Relaxed structures: P42/mnm MgF2(100) on R-3m RbLaSe2(10-14)

3 cells of MgF2(100) on 1 of RbLaSe2(10-14), with [010] along [1-210]; the film is strained by +3.6% and −3.1% in the plane and +0.5% along its normal. The learned potential PET-MAD placed the film on the substrate, for up to three pairs of terminations. DFT then relaxed up to 6 Å on each side of the interface, with the rest of the substrate held and the rest of the film rigid, and the same atoms of each slab alone.

The interface (48 F, 6 La, 24 Mg, 6 Rb and 12 Se atoms), relaxed in r2SCAN+rVV10:
96
Lattice="4.4428 0 0 0 9.4079 0 0 0 50.4" pbc="T T F"
Se 0 1.649 6.889
Rb 2.224 8.343 6.968
La 2.22 3.541 7.269
Se 4.439 5.635 7.276
Se 2.219 3.689 10.173
Rb 4.442 1.017 10.274
La 4.44 5.773 10.264
Se 2.215 7.802 10.462
Se 0 5.765 13.304
Rb 2.221 3.114 13.499
La 2.221 7.818 13.499
Se 0 0.463 13.694
Se 2.221 7.863 16.529
La 0 0.508 16.724
Rb 0 5.212 16.724
Se 2.221 2.561 16.919
Se 4.438 0.553 19.764
La 2.215 2.592 19.95
Rb 2.214 7.33 19.995
Se 4.441 4.664 20.066
Se 2.221 2.712 22.991
La 4.418 4.747 23.043
Rb 4.373 0.028 23.229
Se 2.224 6.696 23.497
F 0.368 4.686 25.438
F 0.485 1.568 25.526
F 0.346 8.091 25.613
Mg 1.28 6.428 26.127
Mg 1.286 3.165 26.298
Mg 1.269 0.094 26.495
F 2.301 4.774 27.006
F 2.347 1.654 27.137
F 2.319 7.937 27.12
F 0.067 6.343 27.728
F 0.06 3.206 27.807
F 0.061 0.112 27.95
Mg 3.546 4.801 28.57
Mg 3.558 7.896 28.627
Mg 3.534 1.672 28.689
F 2.592 0.08 29.498
F 2.603 3.244 29.48
F 2.62 6.345 29.475
F 0.39 1.668 30.126
F 0.393 4.793 30.071
F 0.394 7.91 30.101
Mg 1.31 0.087 30.962
Mg 1.31 3.223 30.962
Mg 1.31 6.359 30.962
F 2.196 1.652 31.849
F 2.196 4.788 31.849
F 2.196 7.924 31.849
F 4.415 0.084 32.375
F 4.415 3.22 32.375
F 4.415 6.356 32.375
Mg 3.531 1.655 33.264
Mg 3.531 4.791 33.264
Mg 3.531 7.927 33.264
F 2.647 0.089 34.154
F 2.647 3.225 34.154
F 2.647 6.361 34.154
F 0.423 1.658 34.681
F 0.423 4.794 34.681
F 0.423 7.93 34.681
Mg 1.31 0.087 35.569
Mg 1.31 3.223 35.569
Mg 1.31 6.359 35.569
F 2.196 1.652 36.456
F 2.196 4.788 36.456
F 2.196 7.924 36.456
F 4.415 0.084 36.982
F 4.415 3.22 36.982
F 4.415 6.356 36.982
Mg 3.531 1.655 37.871
Mg 3.531 4.791 37.871
Mg 3.531 7.927 37.871
F 2.626 0.086 38.749
F 2.626 3.222 38.749
F 2.626 6.358 38.749
F 0.4 1.654 39.323
F 0.4 4.79 39.323
F 0.4 7.926 39.323
Mg 1.311 0.086 40.193
Mg 1.311 3.221 40.193
Mg 1.311 6.357 40.193
F 2.25 1.653 41.047
F 2.25 4.789 41.047
F 2.25 7.925 41.047
F 0.084 0.087 41.713
F 0.084 3.223 41.713
F 0.084 6.359 41.713
Mg 3.465 1.653 42.551
Mg 3.465 4.789 42.551
Mg 3.465 7.925 42.551
F 2.849 0.084 43.489
F 2.849 3.22 43.489
F 2.849 6.356 43.489

The strained slab of P42/mnm MgF2(100) alone (48 F and 24 Mg atoms), relaxed in r2SCAN+rVV10:
72
Lattice="4.4428 0 0 0 9.4079 0 0 0 32" pbc="T T F"
F 0.606 1.654 6.942
F 0.606 4.79 6.942
F 0.606 7.926 6.942
Mg 1.233 0.086 7.864
Mg 1.233 3.222 7.864
Mg 1.233 6.358 7.864
F 2.295 1.654 8.703
F 2.295 4.79 8.703
F 2.295 7.926 8.703
F 0.019 0.086 9.369
F 0.019 3.222 9.369
F 0.019 6.358 9.369
Mg 3.525 1.654 10.217
Mg 3.525 4.79 10.217
Mg 3.525 7.926 10.217
F 2.613 0.086 11.091
F 2.613 3.222 11.091
F 2.613 6.358 11.091
F 0.392 1.655 11.669
F 0.392 4.79 11.669
F 0.392 7.926 11.669
Mg 1.299 0.087 12.545
Mg 1.299 3.223 12.545
Mg 1.299 6.359 12.545
F 2.185 1.652 13.432
F 2.185 4.788 13.432
F 2.185 7.924 13.432
F 4.404 0.084 13.959
F 4.404 3.22 13.959
F 4.404 6.356 13.959
Mg 3.52 1.655 14.848
Mg 3.52 4.791 14.848
Mg 3.52 7.927 14.848
F 2.636 0.089 15.738
F 2.636 3.225 15.738
F 2.636 6.361 15.738
F 0.412 1.658 16.265
F 0.412 4.794 16.265
F 0.412 7.93 16.265
Mg 1.299 0.087 17.152
Mg 1.299 3.223 17.152
Mg 1.299 6.359 17.152
F 2.185 1.652 18.04
F 2.185 4.788 18.04
F 2.185 7.924 18.04
F 4.404 0.084 18.566
F 4.404 3.22 18.566
F 4.404 6.356 18.566
Mg 3.52 1.655 19.455
Mg 3.52 4.791 19.455
Mg 3.52 7.927 19.455
F 2.615 0.086 20.332
F 2.615 3.222 20.332
F 2.615 6.358 20.332
F 0.389 1.654 20.906
F 0.389 4.79 20.906
F 0.389 7.926 20.906
Mg 1.3 0.085 21.777
Mg 1.3 3.221 21.777
Mg 1.3 6.357 21.777
F 2.239 1.653 22.631
F 2.239 4.789 22.631
F 2.239 7.925 22.631
F 0.073 0.087 23.296
F 0.073 3.223 23.296
F 0.073 6.359 23.296
Mg 3.454 1.653 24.135
Mg 3.454 4.789 24.135
Mg 3.454 7.925 24.135
F 2.838 0.084 25.073
F 2.838 3.22 25.073
F 2.838 6.356 25.073
